Relaxed surfaces of Cd5S5BrH2Cl (Cmc21)

Miller indices refer to the conventional cell with roughly a = 4.1 Å, b = 47.8 Å, c = 6.7 Å. A slab's termination, or an adsorbate's site, needn't be the most stable one. Unless it was free, the lattice is the bulk crystal's, which may come from another functional.

A (010) slab (2 Br, 10 Cd, 2 Cl, 4 H and 10 S atoms), relaxed in r2SCAN+rVV10 with the first 20 atoms held:
28
Lattice="4.122 0 0 0 6.5839 0 0 0 38.6762" pbc="T T F"
S 2.061 0.808 11.7
Cd 2.061 3.319 11.719
Cd 0 0.027 12.889
S 0 4.099 12.908
Cl 0 0.798 15.266
Cd 0 3.335 15.319
S 2.061 4.211 16.446
H 2.061 3.277 17.418
H 2.061 6.544 17.509
S 2.061 0.928 18.449
Cd 0 0.103 19.618
Br 0 4.022 19.645
S 0 0.772 22.055
Cd 0 3.282 22.157
Cd 2.061 0.01 23.264
S 2.061 4.079 23.338
S 2.061 0.787 25.657
Cd 2.061 3.302 25.731
Cd 0 6.574 26.838
S 0 4.064 26.94
H 0 6.05 7.33
S 0 0.651 7.969
Cd 2.061 0.029 9.294
Cl 2.061 4.042 9.327
Br 0 0.675 29.375
Cd 0 3.382 29.371
S 2.061 4.004 30.701
H 2.061 2.815 31.334

A (010) slab (4 Br, 20 Cd, 4 Cl, 8 H and 20 S atoms), relaxed in r2SCAN+rVV10 with the first 31 atoms held:
56
Lattice="4.122 0 0 0 6.5839 0 0 0 63.0636" pbc="T T F"
S 2.061 0.928 18.449
Cd 0 0.103 19.618
Br 0 4.022 19.645
S 0 0.772 22.055
Cd 0 3.282 22.157
Cd 2.061 0.01 23.264
S 2.061 4.079 23.338
S 2.061 0.787 25.657
Cd 2.061 3.302 25.731
Cd 0 6.574 26.838
S 0 4.064 26.94
Br 0 0.73 29.35
Cd 0 3.395 29.377
S 2.061 4.22 30.546
H 2.061 3.252 31.486
H 2.061 6.569 31.577
S 2.061 0.919 32.549
Cd 0 0.043 33.676
Cl 0 4.09 33.729
S 0 0.808 36.087
Cd 0 3.319 36.106
Cd 2.061 0.027 37.276
S 2.061 4.099 37.295
Cl 2.061 0.798 39.654
Cd 2.061 3.335 39.706
S 0 4.211 40.833
H 0 3.277 41.805
H 0 6.544 41.896
S 0 0.928 42.836
Cd 2.061 0.103 44.006
Br 2.061 4.022 44.033
H 0 6.044 7.207
S 0 0.657 7.824
Cd 2.061 0.059 9.16
Cl 2.061 4.066 9.229
S 2.061 0.819 11.566
Cd 2.061 3.346 11.619
Cd 0 0.042 12.784
S 0 4.105 12.842
Cl 0 0.792 15.183
Cd 0 3.341 15.262
S 2.061 4.214 16.413
H 2.061 3.255 17.367
H 2.061 6.533 17.514
S 2.061 0.779 46.455
Cd 2.061 3.299 46.567
Cd 0 0.036 47.7
S 0 4.09 47.776
S 0 0.799 50.112
Cd 0 3.325 50.187
Cd 2.061 0.027 51.338
S 2.061 4.082 51.425
Br 2.061 0.707 53.871
Cd 2.061 3.418 53.857
S 0 4.034 55.191
H 0 2.843 55.82
